Relaxed structures: F-43m ZnTe(110) on P63/mmc Na3As(0001)

4 cells of ZnTe(110) on 5 of Na3As(0001), with [1-10] along [1-100]; the film is strained by +2.9% and +0.9% in the plane and −1.3% along its normal. The learned potential PET-MAD placed the film on the substrate, for up to three pairs of terminations. DFT then relaxed up to 6 Å on each side of the interface, with the rest of the substrate held and the rest of the film rigid, and the same atoms of each slab alone.

The interface (25 As, 75 Na, 36 Te and 36 Zn atoms), relaxed in r2SCAN+rVV10:
172
Lattice="0 8.6788 0 -12.5268 -4.3394 0 0 0 53.76" pbc="T T F"
Na -12.525 -1.445 6.68
Na -7.514 -1.445 6.68
Na -10.019 2.894 6.68
Na -5.009 2.894 6.68
Na -2.503 7.234 6.68
As -10.021 -2.895 8.11
As -7.516 1.444 8.11
As -2.505 1.444 8.11
As -5.01 5.784 8.11
As 0 5.784 8.11
Na -10.02 -0.002 8.19
Na -5.009 -0.002 8.19
Na -12.525 4.338 8.19
Na -7.515 4.338 8.19
Na -2.504 4.338 8.19
Na -7.522 -1.451 9.677
Na -10.027 2.888 9.677
Na -5.016 2.888 9.677
Na -0.006 2.888 9.677
Na -2.511 7.228 9.677
Na -10.034 -2.895 11.095
Na -7.528 1.445 11.095
Na -2.518 1.445 11.095
Na -5.023 5.784 11.095
Na -0.012 5.784 11.095
As -7.516 -1.446 12.614
Na -10.021 0 12.614
Na -5.011 0 12.614
Na 0 0 12.614
As -10.021 2.893 12.614
As -5.011 2.893 12.614
As 0 2.893 12.614
Na -7.516 4.339 12.614
Na -2.505 4.339 12.614
As -2.505 7.232 12.614
Na -10.021 -2.893 14.124
Na -7.516 1.446 14.124
Na -2.505 1.446 14.124
Na -5.011 5.786 14.124
Na 0 5.786 14.124
Na -7.516 -1.446 15.568
Na -10.021 2.893 15.568
Na -5.011 2.893 15.568
Na 0 2.893 15.568
Na -2.505 7.232 15.568
As -10.021 -2.893 17.078
Na -10.021 0 17.078
Na -5.011 0 17.078
Na 0 0 17.078
As -7.516 1.446 17.078
As -2.505 1.446 17.078
Na -7.516 4.339 17.078
Na -2.505 4.339 17.078
As -5.011 5.786 17.078
As 0 5.786 17.078
Na -7.516 -1.446 18.588
Na -10.021 2.893 18.588
Na -5.011 2.893 18.588
Na 0 2.893 18.588
Na -2.505 7.232 18.588
Na -10.021 -2.893 20.032
Na -7.516 1.446 20.032
Na -2.505 1.446 20.032
Na -5.011 5.786 20.032
Na 0 5.786 20.032
As -7.516 -1.446 21.542
Na -10.021 0 21.542
Na -5.011 0 21.542
Na 0 0 21.542
As -10.021 2.893 21.542
As -5.011 2.893 21.542
As 0 2.893 21.542
Na -7.516 4.339 21.542
Na -2.505 4.339 21.542
As -2.505 7.232 21.542
Na -10.195 -2.841 23.004
Na -7.515 1.453 23.032
Na -2.582 1.461 23.018
Na -4.821 5.815 23.043
Na -12.504 1.428 23.072
Na -7.516 -2.012 24.354
Na -5.052 3.118 24.541
Na -9.844 3.205 24.637
Na -0.165 2.627 24.746
Na -2.405 7.29 24.73
Na -5.165 0.061 25.23
Na -9.866 0.036 25.336
As -2.687 1.413 25.881
As -7.507 1.593 25.911
As -10.012 -2.812 25.957
As -5.018 5.858 26.038
As -12.293 1.431 26.377
Na -2.477 4.287 26.517
Na -7.51 4.417 26.608
Na -0.096 0.11 26.708
Na -7.452 -1.106 27.115
Na -5.004 2.579 27.489
Na -3.545 -0.839 27.682
Na -9.711 2.393 27.75
Na -11.3 -1.122 27.881
Zn -0.464 5.825 28.611
Te -1.552 3.583 29.704
Te -7.613 3.642 29.889
Te -1.407 7.96 29.881
Te -7.687 -0.681 30.035
Zn -0.21 1.495 30.439
Zn -6.346 5.831 30.444
Zn -6.405 1.471 30.612
Te -10.813 1.469 31.855
Te -10.693 -2.873 32.047
Zn -2.77 3.666 32.024
Zn -2.819 -0.75 32.084
Te -4.336 1.468 32.129
Zn -9.224 3.526 32.072
Te -4.379 5.788 32.103
Zn -9.271 -0.592 32.184
Zn -12.181 1.474 34.095
Zn -12.282 -2.875 34.192
Te -7.555 -0.708 34.202
Zn -6.019 1.469 34.212
Te -7.574 3.631 34.167
Te -1.26 3.657 34.187
Zn -6.025 5.792 34.208
Te -1.265 7.958 34.21
Te -10.681 -2.874 36.305
Zn -9.135 -0.705 36.306
Zn -2.872 -0.705 36.306
Te -10.681 1.465 36.305
Te -4.418 1.465 36.305
Zn -9.135 3.634 36.306
Zn -2.872 3.634 36.306
Te -4.418 5.805 36.305
Zn -12.267 -2.875 38.43
Te -7.549 -0.704 38.429
Zn -12.267 1.464 38.43
Zn -6.004 1.464 38.43
Te -7.549 3.635 38.429
Te -1.286 3.635 38.429
Zn -6.004 5.804 38.43
Te -1.286 7.974 38.429
Te -10.681 -2.874 40.552
Zn -9.135 -0.705 40.553
Zn -2.872 -0.705 40.553
Te -10.681 1.465 40.552
Te -4.418 1.465 40.552
Zn -9.135 3.634 40.553
Zn -2.872 3.634 40.553
Te -4.418 5.805 40.552
Zn -12.278 -2.869 42.649
Zn -12.278 1.471 42.649
Zn -6.014 1.471 42.649
Zn -6.014 5.81 42.649
Te -7.562 -0.698 42.684
Te -7.562 3.642 42.684
Te -1.299 3.642 42.684
Te -1.299 7.981 42.684
Te -10.673 -2.861 44.772
Te -10.673 1.478 44.772
Te -4.41 1.478 44.772
Te -4.41 5.818 44.772
Zn -9.126 -0.692 44.857
Zn -2.863 -0.692 44.857
Zn -9.126 3.647 44.857
Zn -2.863 3.647 44.857
Zn -6.468 1.478 46.35
Zn -0.204 1.478 46.35
Zn -6.468 5.817 46.35
Zn -0.204 5.817 46.35
Te -7.691 -0.691 47.062
Te -7.691 3.649 47.062
Te -1.427 3.648 47.062
Te -1.427 7.988 47.062

The strained slab of F-43m ZnTe(110) alone (36 Te and 36 Zn atoms), relaxed in r2SCAN+rVV10:
72
Lattice="0 8.6788 0 -12.5268 -4.3394 0 0 0 30.72" pbc="T T F"
Te -7.71 -0.712 6.729
Te -7.708 3.628 6.728
Te -1.443 3.626 6.731
Te -1.443 7.966 6.727
Zn -6.489 1.456 7.442
Zn -0.223 1.457 7.44
Zn -6.489 5.798 7.441
Zn -0.223 5.795 7.441
Zn -9.145 -0.713 8.935
Zn -2.88 -0.712 8.934
Zn -9.144 3.626 8.935
Zn -2.881 3.627 8.934
Te -10.691 -2.883 9.02
Te -10.69 1.457 9.019
Te -4.429 1.458 9.019
Te -4.427 5.798 9.018
Zn -12.298 -2.888 11.14
Te -7.582 -0.717 11.105
Zn -12.298 1.451 11.14
Zn -6.035 1.451 11.141
Te -7.581 3.624 11.105
Te -1.319 3.622 11.106
Zn -6.034 5.791 11.14
Te -1.318 7.962 11.106
Te -10.697 -2.894 13.236
Zn -9.152 -0.725 13.237
Zn -2.888 -0.726 13.237
Te -10.697 1.445 13.236
Te -4.434 1.445 13.236
Zn -9.152 3.614 13.237
Zn -2.888 3.614 13.237
Te -4.434 5.785 13.236
Zn -12.283 -2.895 15.36
Te -7.565 -0.725 15.359
Zn -12.283 1.444 15.36
Zn -6.02 1.444 15.36
Te -7.565 3.615 15.359
Te -1.302 3.615 15.359
Zn -6.02 5.784 15.36
Te -1.302 7.954 15.359
Te -10.697 -2.894 17.483
Zn -9.152 -0.725 17.484
Zn -2.888 -0.726 17.484
Te -10.697 1.445 17.483
Te -4.434 1.445 17.483
Zn -9.152 3.614 17.484
Zn -2.888 3.614 17.484
Te -4.434 5.785 17.483
Zn -12.294 -2.889 19.58
Te -7.578 -0.718 19.614
Zn -12.294 1.451 19.58
Zn -6.031 1.451 19.58
Te -7.578 3.622 19.614
Te -1.315 3.622 19.614
Zn -6.031 5.79 19.58
Te -1.315 7.961 19.614
Te -10.689 -2.881 21.703
Te -10.689 1.458 21.703
Te -4.426 1.458 21.703
Te -4.426 5.798 21.703
Zn -9.142 -0.712 21.787
Zn -2.879 -0.712 21.787
Zn -9.142 3.627 21.787
Zn -2.879 3.627 21.787
Zn -6.484 1.458 23.28
Zn -0.221 1.458 23.28
Zn -6.484 5.797 23.28
Zn -0.221 5.797 23.28
Te -7.707 -0.711 23.993
Te -7.707 3.628 23.993
Te -1.443 3.628 23.993
Te -1.443 7.968 23.993
